Relaxed structures from a DFT study of an N vacancy near the interface of Si3N4 on the polar faces of Al0.25Ga0.75N

They can include metastable forms and reference structures, such as a clean host or a free molecule. Learned potentials proposed many of the starting structures, and made any amorphous part.

A periodic cell (Al40Ga110H42N291Si100, charge -1), relaxed in HSE06:
583
Lattice="11.0371 11.4701 0 -11.9201 11.4701 0 -0.3003 -0.2072 23.7841" pbc="T T T"
H -4.192 10.317 0.023
H 7.259 10.339 0.022
N -1.276 1.225 0.492
N 0.041 6.638 0.533
N -1.714 12.664 0.482
N -0.411 18.089 0.52
N -2.31 4.426 0.692
N -2.745 15.88 0.672
N 0.755 3.535 0.837
N 2.128 8.902 0.847
N -0.914 9.68 0.831
N -7.17 11.087 0.778
N 4.316 11.076 0.777
N -4.923 13.454 0.806
N 6.557 13.455 0.81
N -8.083 14.196 0.831
N 3.399 14.181 0.842
N -5.824 16.502 0.757
N 5.634 16.498 0.763
N 1.679 20.373 0.84
N -1.356 21.159 0.821
N -3.179 7.377 0.921
N -6.237 8.046 0.917
N 5.247 8.044 0.913
N 0.313 14.982 0.858
N -3.613 18.848 0.904
N 3.103 5.811 0.965
N -4.007 10.424 1.009
N 7.472 10.427 1.005
N -10.283 11.896 0.959
N 1.2 11.881 0.978
N 2.658 17.277 0.991
Ga -3.166 13.973 1.233
Ga -1.341 7.858 1.331
Al -2.225 10.97 1.318
Al 9.253 10.977 1.308
Ga 8.307 13.979 1.253
Ga -1.771 19.324 1.309
Al 0.409 1.691 1.36
Ga -0.526 4.881 1.395
Ga -3.658 5.579 1.443
Al 4.77 6.271 1.446
Ga 1.789 7.054 1.371
Al 0.84 10.185 1.428
Ga -5.378 11.749 1.425
Ga 6.1 11.749 1.432
Ga -8.556 12.374 1.431
Ga 2.929 12.358 1.44
Al -0.033 13.146 1.363
Ga -6.226 14.669 1.39
Ga 5.248 14.663 1.4
Ga -0.964 16.348 1.383
Ga -4.078 17.049 1.43
Ga 1.329 18.518 1.353
Al 0.395 21.665 1.415
Ga 2.581 4.1 1.456
Ga -4.495 8.637 1.545
Ga 6.994 8.635 1.534
Ga -7.585 9.334 1.49
Ga 3.905 9.33 1.496
Ga 2.134 15.561 1.458
Al 4.319 17.743 1.46
N -2.253 10.934 3.237
N 9.227 10.942 3.23
N -3.127 13.985 3.25
N 0.358 1.761 3.276
N -2.687 2.52 3.261
N -0.516 4.849 3.31
N -1.38 7.84 3.293
N 0.86 10.07 3.335
N -0.084 13.222 3.28
N -0.957 16.316 3.304
N -1.819 19.314 3.282
N 0.418 21.55 3.325
N 2.574 4.056 3.403
N -3.658 5.55 3.368
N -6.65 6.332 3.38
N 4.827 6.331 3.369
N 1.731 7.113 3.37
N 6.95 8.616 3.445
N -7.585 9.323 3.418
N 3.898 9.322 3.422
N -5.394 11.675 3.373
N 6.087 11.678 3.378
N -8.428 12.428 3.38
N 3.056 12.422 3.387
N -6.26 14.794 3.352
N 5.221 14.793 3.361
N 2.134 15.521 3.409
N -4.094 17.019 3.358
N 1.286 18.586 3.365
N -4.533 8.615 3.454
Al 3.042 5.831 3.912
Ga -0.934 9.645 3.93
Ga -10.235 11.918 3.912
Ga 1.246 11.914 3.912
Ga -1.824 12.71 3.936
Ga 9.656 12.713 3.941
Ga -4.922 13.485 3.917
Ga 6.557 13.485 3.931
Ga -2.716 15.758 3.94
Al 2.595 17.302 3.905
Ga -1.376 21.117 3.921
Ga 0.802 3.524 3.965
Ga -2.278 4.291 3.951
Ga -0.034 6.609 3.991
Ga -3.151 7.342 3.977
Al -6.267 8.082 4.013
Al 5.219 8.079 4.008
Al 2.14 8.851 3.997
Ga -4.027 10.435 3.968
Ga 7.456 10.435 3.966
Ga -7.137 11.144 4.03
Ga 4.347 11.142 4.038
Ga -8.018 14.227 3.983
Ga 3.462 14.224 3.987
Ga 0.359 14.991 3.958
Al -5.83 16.528 3.965
Al 5.644 16.527 3.977
Ga -0.478 18.079 3.981
Ga -3.587 18.814 3.966
Al 1.692 20.324 3.991
N 2.996 5.842 5.842
N 2.554 17.314 5.841
N -1.384 1.224 5.895
N 0.771 3.543 5.92
N -2.229 4.3 5.902
N -0.033 6.557 5.942
N -3.147 7.359 5.914
N -6.291 8.13 5.893
N 5.192 8.128 5.886
N 2.165 8.848 5.898
N -9.32 8.852 5.895
N -0.945 9.646 5.882
N -4.059 10.452 5.92
N 7.423 10.454 5.919
N -10.231 11.929 5.889
N 1.254 11.926 5.888
N -1.825 12.691 5.889
N -4.937 13.424 5.892
N 6.546 13.427 5.904
N -8.031 14.218 5.925
N 3.454 14.217 5.929
N 0.331 15.011 5.916
N -2.671 15.766 5.895
N -5.817 16.511 5.851
N 5.663 16.512 5.862
N -0.477 18.027 5.935
N -3.587 18.829 5.905
N -1.389 21.121 5.875
N -7.115 11.127 5.982
N 4.37 11.127 5.988
Ga -2.717 2.497 6.513
Ga 2.566 4.051 6.517
Al -0.498 4.801 6.523
Ga -3.608 5.556 6.498
Ga 4.77 6.321 6.505
Al 1.721 7.091 6.489
Ga -1.368 7.87 6.532
Ga -4.507 8.642 6.502
Ga 6.974 8.643 6.499
Al -7.591 9.363 6.52
Al 3.896 9.361 6.522
Ga -10.654 10.144 6.545
Ga 0.832 10.142 6.544
Ga -2.27 10.911 6.538
Ga 9.208 10.913 6.546
Al -5.378 11.68 6.524
Al 6.108 11.68 6.534
Ga -0.057 13.203 6.545
Ga -3.162 13.962 6.497
Ga -6.256 14.725 6.519
Ga 5.225 14.727 6.533
Ga 2.127 15.521 6.51
Al -0.939 16.271 6.513
Ga -4.05 17.026 6.484
Ga 4.326 17.789 6.51
Al 1.276 18.563 6.484
Ga -1.809 19.344 6.524
Ga 0.382 1.735 6.556
Ga -8.473 12.432 6.559
Ga 3.011 12.431 6.561
N -0.491 4.789 8.418
N -3.656 5.552 8.433
N 1.723 7.092 8.379
N -4.54 8.622 8.447
N 6.941 8.623 8.441
N -7.565 9.325 8.411
N 3.922 9.325 8.411
N -5.391 11.678 8.429
N 6.096 11.681 8.44
N -3.17 13.955 8.439
N -0.931 16.258 8.411
N -4.101 17.016 8.42
N 1.278 18.564 8.378
N 0.411 1.696 8.527
N -2.722 2.5 8.454
N 2.605 4.005 8.478
N -6.657 6.314 8.471
N 4.818 6.315 8.461
N -1.378 7.904 8.473
N -10.645 10.186 8.521
N 0.845 10.184 8.516
N -2.271 10.904 8.491
N 9.205 10.908 8.5
N -8.507 12.464 8.522
N 2.979 12.467 8.523
N -0.028 13.162 8.516
N -6.299 14.744 8.476
N 5.188 14.752 8.489
N 2.171 15.475 8.47
N -1.819 19.38 8.463
Ga -2.283 4.309 9.028
Al -5.377 5.031 9.049
Ga -0.04 6.599 9.026
Ga -3.17 7.356 9.016
Al -6.264 8.088 9.026
Al 5.222 8.085 9.03
Ga -2.729 15.765 8.997
Al -5.831 16.497 9.027
Ga -0.49 18.077 9.02
Ga -3.61 18.828 9.001
Ga -1.397 1.229 9.113
Ga 0.837 3.512 9.129
Ga 3.018 5.812 9.089
Ga -9.335 8.857 9.109
Ga 2.156 8.853 9.11
Ga -4.058 10.403 9.078
Ga 7.421 10.398 9.1
Ga -7.177 11.129 9.06
Ga 4.309 11.129 9.065
Ga -1.835 12.695 9.094
Ga -4.95 13.462 9.075
Ga 6.539 13.467 9.091
Al -8.033 14.222 9.095
Al 3.454 14.225 9.099
Ga 0.406 14.977 9.108
Ga 2.575 17.282 9.082
Ga -0.918 9.685 9.185
Al -10.213 11.917 9.169
Al 1.274 11.916 9.16
Ga -1.371 21.155 9.204
N -2.287 4.316 10.95
N -5.357 5.002 10.942
N -0.021 6.641 10.949
N -3.144 7.381 10.924
N -6.278 8.087 10.915
N 5.212 8.077 10.915
N -2.732 15.745 10.917
N -5.826 16.457 10.91
N -0.476 18.111 10.948
N -3.58 18.834 10.899
N 2.957 5.838 11.034
N -4.055 10.405 11.043
N -7.222 11.042 11.001
N 4.261 11.043 11.002
N -1.856 12.746 11.041
N -4.898 13.439 11.048
N -8.033 14.225 10.994
N 3.458 14.233 10.997
N 2.517 17.309 11.028
N -1.419 1.289 11.055
N 0.811 3.493 11.124
N -9.314 8.808 11.079
N 2.18 8.803 11.076
N 7.421 10.392 11.066
N -10.247 11.911 11.092
N 1.237 11.913 11.08
N 6.596 13.454 11.056
N 0.385 14.953 11.1
N -0.92 9.744 11.203
N -1.382 21.211 11.227
Ga -0.514 4.865 11.528
Al -3.148 14.019 11.544
Ga -0.955 16.314 11.453
Ga -4.084 17.068 11.51
Al 0.344 1.705 11.649
Al -2.694 2.582 11.578
Ga -3.624 5.619 11.582
Ga -6.704 6.273 11.553
Ga 4.776 6.271 11.563
Ga -1.386 7.893 11.603
Ga -4.506 8.591 11.564
Ga 6.992 8.559 11.597
Al -7.566 9.263 11.602
Al 3.933 9.258 11.608
Ga -5.465 11.629 11.587
Ga 6.019 11.639 11.591
Al -0.089 13.171 11.629
Ga -6.268 14.693 11.61
Ga 5.223 14.698 11.626
Ga -1.861 19.359 11.645
Al 1.667 7.072 11.679
Ga -2.346 11.004 11.733
Ga -8.459 12.429 11.7
Ga 3.026 12.431 11.702
Al 1.22 18.54 11.662
Ga 2.594 4.055 11.778
Ga 9.116 11.024 11.774
Ga 2.162 15.525 11.778
Ga -10.56 10.108 11.886
Ga 0.947 10.111 11.869
H 0.236 1.512 13.227
H -0.215 13.003 13.214
H -8.216 12.577 13.283
H 3.205 12.591 13.279
N -2.523 2.961 13.378
N -6.476 6.122 13.448
N -5.829 11.484 13.423
N 5.645 11.548 13.415
N -2.976 14.351 13.371
N -1.128 16.597 13.378
N -3.892 17.124 13.385
N -0.684 5.214 13.452
N -3.407 5.778 13.494
N 4.986 6.094 13.457
N 1.387 7.169 13.549
N -1.501 7.823 13.496
N 6.996 8.171 13.457
N -4.515 8.291 13.455
N 0.95 18.613 13.531
N -1.961 19.224 13.538
N -7.45 8.7 13.559
N 4.063 8.687 13.553
N 2.936 4.266 13.653
N -6.363 14.592 13.718
N 5.121 14.635 13.72
N 2.501 15.768 13.658
N -9.964 9.819 13.845
N 1.57 9.839 13.816
N -2.902 11.429 13.818
N 8.571 11.49 13.818
H -0.459 15.943 13.806
Si -2.763 15.984 13.785
H -0.023 4.548 13.882
Si -2.325 4.579 13.929
H -5.391 14.855 13.907
H 6.092 14.887 13.935
Si -3.097 7.419 14.01
Si -6.011 7.631 14.045
H -7.248 9.632 13.952
H 4.277 9.612 13.957
Si -0.22 6.856 14.114
Si 5.495 7.594 14.07
Si -0.646 18.243 14.063
Si -3.547 18.735 14.148
Si -7.385 16.113 14.206
Si 4.106 16.142 14.211
H 0.444 2.655 14.321
Si 2.394 8.354 14.32
H 0.027 14.122 14.319
Si 1.911 19.818 14.327
H -2.163 10.929 14.367
H 9.281 10.98 14.387
Si -4.541 11.168 14.492
Si 6.935 11.241 14.493
Si -6.32 12.813 14.45
Si 5.169 12.859 14.465
Si -3.061 13.125 14.539
Si 8.403 13.22 14.571
N 0.545 3.407 15.011
N 0.123 14.875 15.01
Si 2.165 3.913 15.126
Si 0.898 10.618 15.111
N -4.649 12.855 15.136
N 6.82 12.913 15.139
Si 1.752 15.396 15.138
Si -10.622 10.593 15.159
N -10.425 12.275 15.389
N 1.08 12.294 15.378
N -0.809 10.677 15.532
N -2.275 4.335 15.595
N -2.68 15.932 15.571
N -1.275 22.113 15.639
N -3.031 7.865 15.717
N -8.567 14.212 15.704
N 2.938 14.23 15.701
N -1.381 1.856 15.77
N -5.819 7.672 15.756
N 5.74 7.679 15.76
N -4.918 10.179 15.8
N 6.526 10.239 15.761
N -7.27 11.945 15.769
N 4.216 11.978 15.765
N -1.839 13.343 15.771
N -0.837 17.948 15.761
N -0.39 6.81 15.864
H -3.535 15.52 15.946
N -7.215 16.297 15.935
N 4.273 16.324 15.939
Si -0.867 3.476 16.033
N -8.703 8.058 16.017
N 2.836 8.058 16.004
Si -1.256 14.937 16.041
Si -2.542 17.782 16
Si -0.54 12.298 16.146
Si -8.92 12.651 16.143
Si 2.594 12.666 16.128
Si -0.12 0.818 16.175
H -2.45 5.122 16.204
N 1.953 5.271 16.248
Si 7.211 8.669 16.176
Si -4.465 8.591 16.303
N 1.537 16.703 16.299
Si -1.677 7.603 16.746
Si 4.43 7.969 16.744
N 1.279 10.02 16.741
Si -7.139 7.945 16.751
N -10.182 10.06 16.787
Si -6.237 10.865 16.794
Si 5.272 10.895 16.786
Si -7.403 14.815 16.835
Si 4.131 14.825 16.82
H -5.535 13.497 16.911
H 6.043 13.563 16.95
Si 3.454 5.42 17.045
Si 0.498 5.776 17
Si 0.062 17.154 17.038
Si 3.029 16.859 17.085
Si -0.364 10.216 17.152
Si -0.78 21.717 17.263
Si 2.525 9.169 17.432
N -7.265 9.577 17.41
N 4.236 9.607 17.374
N -0.408 4.248 17.464
Si -9.008 9.157 17.511
N -0.869 15.68 17.484
N -6.237 13.836 17.57
N 5.292 13.872 17.567
H -4.665 6.086 17.706
H -5.173 17.459 17.746
N -2.697 18.04 17.677
N -1.188 8.938 17.785
N -9.315 12.844 17.794
N 2.168 12.813 17.772
N -0.134 0.398 17.908
N -2.073 6.461 17.947
N 4.073 6.722 17.941
N -0.588 11.804 17.859
N -4.407 8.784 18.014
N 7.085 8.847 17.973
N -5.089 11.598 18.031
N 3.619 18.19 17.959
N 3.499 4.026 18.052
N 6.372 11.634 18.051
N 3.114 15.463 18.068
H -9.835 12.098 18.23
H 1.58 12.095 18.166
N -1.411 20.554 18.182
N 0.612 6.78 18.428
H -3.1 13.659 18.443
N 0.09 18.262 18.354
Si -1.498 18.9 18.539
Si -3.991 17.477 18.636
Si -3.545 6.043 18.662
Si -4.11 10.38 18.736
Si 7.362 10.413 18.74
Si -9.238 14.224 18.796
Si 2.33 14.163 18.794
Si -1.418 3.953 18.898
N -1.839 2.293 18.979
Si -6.016 12.766 19.012
Si 5.398 12.804 19.034
N -2.256 13.715 19.003
H 8.187 13.719 18.97
Si -1.792 15.429 19.014
N -3.111 4.498 19.233
Si -0.898 6.552 19.227
N -9.478 8.856 19.25
N 2.13 8.854 19.181
N -3.537 15.931 19.182
Si -1.123 0.784 19.298
Si -1.556 12.194 19.285
N -2.499 10.698 19.354
Si 6.541 8.162 19.51
Si -1.366 9.326 19.488
N 8.943 10.821 19.459
Si -4.995 8.152 19.578
Si 4.3 6.302 19.658
Si 3.783 17.788 19.689
N 1.313 3.057 19.825
Si 1.619 7.281 19.777
N 4.575 11.344 19.845
N -6.94 11.422 19.82
N 3.596 13.654 19.843
Si 1.018 18.7 19.801
Si -1.811 20.99 19.802
N -0.528 5.022 19.93
N 1.06 14.453 19.897
N -8.098 13.781 19.981
N -0.877 16.342 20.018
N -6.486 16.39 20.025
N 2.577 5.88 20.119
N -3.989 6.9 20.114
N 4.934 7.935 20.104
N -6.602 7.962 20.132
N 4.967 16.407 20.058
N 2.079 17.35 20.079
N -4.401 18.349 20.064
N -2.055 19.338 20.101
N -1.582 7.804 20.172
N -4.836 9.777 20.178
N 6.675 9.759 20.184
N -5.512 13.974 20.21
N 6.03 13.999 20.239
Si -4.368 4.12 20.315
Si -4.795 15.547 20.274
N -0.007 9.906 20.425
Si 1.747 10.056 20.43
N -9.787 11.799 20.361
N 1.738 11.781 20.369
Si 1.14 4.685 20.465
Si -9.782 10.065 20.53
Si 0.693 16.08 20.484
Si 4.497 14.834 20.609
Si -7.011 14.854 20.608
Si 4.824 9.715 20.664
Si -6.695 9.766 20.668
Si -8.154 12.217 20.654
Si 3.376 12.154 20.664
Si 1.138 1.63 20.908
H -0.358 10.725 20.936
Si 0.73 13.055 20.922
N -0.475 21.406 20.855
N -0.488 1.009 21.02
N -0.904 12.419 20.997
Si -2.785 7.405 21.324
H 0.158 8.239 21.341
Si -3.183 18.825 21.266
H -0.726 22.263 21.344
N 0.701 7.378 21.393
N 0.241 18.834 21.437
N 3.159 9.865 21.543
H -0.267 19.717 21.466
N -8.325 9.911 21.558
Si -4.206 10.118 21.772
Si 7.302 10.078 21.774
N -3.529 11.766 22.018
N -4.563 15.792 22.022
N -4.145 4.381 22.057
N 7.947 11.744 22.077
N 0.778 4.847 22.181
N -1.934 6.055 22.217
N 8.268 8.737 22.154
N -3.27 8.769 22.187
N 0.416 16.284 22.242
N -2.373 17.485 22.195
N 5.561 10.118 22.281
N -5.933 10.18 22.265
H -4.334 12.326 22.312
N -7.853 12.429 22.333
N 3.649 12.403 22.338
N -7.401 15.127 22.265
N 4.044 15.096 22.25
Si -1.667 1.285 22.395
N 1.676 2.324 22.398
N -1.381 3.068 22.404
H -6.086 6.148 22.412
H 5.486 6.151 22.39
Si -2.087 12.736 22.377
N 1.229 13.72 22.441
N -1.798 14.498 22.414
Si -0.606 17.663 22.434
Si -0.166 6.255 22.485
H 7.149 12.258 22.462
Si -2.53 4.436 22.704
Si -2.95 15.874 22.674
Si 4.075 10.81 22.809
Si -7.415 10.853 22.815
Si -6.14 16.228 22.781
Si 5.288 16.232 22.788
Si 0.369 3.371 22.896
Si -8.492 13.903 22.892
Si 2.978 13.862 22.909
Si -0.052 14.815 22.913
H 1.899 8.689 23.611
H -1.264 9.457 23.593
H 1.442 20.152 23.604
H -1.699 20.928 23.582
H -3.532 7.331 23.696
H -6.509 7.885 23.682
H 4.976 7.895 23.678
H -3.955 18.801 23.677
